Relaxed crystal structures

AgZnGaTe3 (Cm), relaxed in HSE06+D3:
{"group": "Cm", "cell": {"a": 14.346, "b": 4.279, "c": 6.214, "beta": 115.54}, "sites": [["Ag", "2a", 0, 0, 0], ["Zn", "2a", 0.3322, 0, 0.3257], ["Ga", "2a", 0.6641, 0, 0.6732], ["Te", "2a", 0.1715, 0, 0.4284], ["Te", "2a", 0.497, 0, 0.7245], ["Te", "2a", 0.8263, 0, 0.0791]]}

Zn2GaO2N (Cmc21), relaxed in HSE06+D3:
{"group": "Cmc2_1", "cell": {"a": 9.564, "b": 5.567, "c": 5.195}, "sites": [["Zn", "8b", 0.1614, 0.1707, 0], ["Ga", "4a", 0, 0.3442, 0.4944], ["O", "8b", 0.1601, 0.1729, 0.6113], ["N", "4a", 0, 0.3437, 0.1329]]}

Zn2GaO2N (Cmc21), relaxed in HSE06+D3:
{"group": "Cmc2_1", "cell": {"a": 3.19, "b": 16.684, "c": 5.173}, "sites": [["Zn", "4a", 0, 0.1153, 0], ["Zn", "4a", 0, 0.4437, 0.0109], ["Ga", "4a", 0, 0.7747, -0.0003], ["O", "4a", 0, 0.1153, 0.3903], ["O", "4a", 0, 0.446, 0.3918], ["N", "4a", 0, 0.7735, 0.3688]]}

CuZn2GaTe4 (I-42m), relaxed in HSE06+D3:
{"group": "I-42m", "cell": {"a": 6.007, "c": 11.923}, "sites": [["Cu", "2a", 0, 0, 0], ["Zn", "4d", 0, 0.5, 0.25], ["Ga", "2b", 0, 0, 0.5], ["Te", "8i", 0.2468, 0.2468, 0.1228]]}

ZnGa2S4 (I-4), relaxed in HSE06+D3:
{"group": "I-4", "cell": {"a": 5.246, "c": 10.263}, "sites": [["Zn", "2a", 0, 0, 0], ["Ga", "2b", 0, 0, 0.5], ["Ga", "2c", 0, 0.5, 0.25], ["S", "8g", 0.2363, 0.2543, 0.6323]]}

ZnGa2GeN4 (I-42m), relaxed in HSE06+D3:
{"group": "I-42m", "cell": {"a": 4.493, "c": 8.8}, "sites": [["Zn", "2a", 0, 0, 0], ["Ga", "4d", 0, 0.5, 0.25], ["Ge", "2b", 0, 0, 0.5], ["N", "8i", 0.2336, 0.2336, 0.3747]]}

ZnGa2GeN4 (Pmn21), relaxed in HSE06+D3:
{"group": "Pmn2_1", "cell": {"a": 6.354, "b": 5.442, "c": 5.142}, "sites": [["Zn", "2a", 0, 0.8358, 0], ["Ga", "4b", 0.2508, 0.3319, 0.0008], ["Ge", "2a", 0, 0.1718, 0.5013], ["N", "2a", 0, 0.8477, 0.3952], ["N", "2a", 0, 0.1852, 0.8609], ["N", "4b", 0.2346, 0.3336, 0.3768]]}
